Relaxed structures from a DFT study of gaseous IrCp(C4H6); name: (butadiene)(cyclopentadienyl)iridium

They can include metastable forms and fragments. An ion may have rearranged or come apart. Learned potentials proposed many of the starting structures.

The cation of IrCp(C4H6) (9 C, 11 H and 1 Ir atoms, charge +1, doublet), relaxed in ωB97X-D3(BJ):
21
pbc="F F F"
Ir -0.15 -0.111 -0.081
C 0.369 0.634 1.933
C -0.929 0.021 1.972
C -0.775 -1.365 1.648
C 0.606 -1.599 1.351
C 1.318 -0.368 1.55
H 0.592 1.677 2.158
H -1.863 0.514 2.24
H -1.577 -2.101 1.587
H 1.044 -2.554 1.063
H 2.391 -0.223 1.431
C 0.484 -0.818 -2.01
C 0.894 0.533 -1.861
C -0.059 1.537 -1.477
C -1.414 1.181 -1.246
H 1.26 -1.581 -2.111
H -0.468 -1.072 -2.493
H 1.956 0.792 -1.821
H 0.322 2.513 -1.161
H -2.065 1.92 -0.771
H -1.935 0.472 -1.902

The anion of IrCp(C4H6) (9 C, 11 H and 1 Ir atoms, charge -1, doublet), relaxed in ωB97X-D3(BJ):
21
pbc="F F F"
Ir 0.431 0.239 0.311
C 0.926 0.704 2.457
C -0.334 0.019 2.432
C -0.117 -1.292 1.891
C 1.275 -1.408 1.581
C 1.929 -0.18 1.939
H 1.096 1.715 2.83
H -1.287 0.42 2.777
H -0.873 -2.066 1.755
H 1.762 -2.291 1.164
H 2.997 0.026 1.866
C 0.481 1.614 -1.225
C -0.737 0.782 -1.343
C -0.824 -0.241 -2.394
C -1.942 -0.785 -2.92
H 0.355 2.682 -0.989
H 1.256 1.47 -1.998
H -1.708 1.245 -1.108
H 0.145 -0.601 -2.77
H -2.938 -0.475 -2.58
H -1.894 -1.576 -3.677
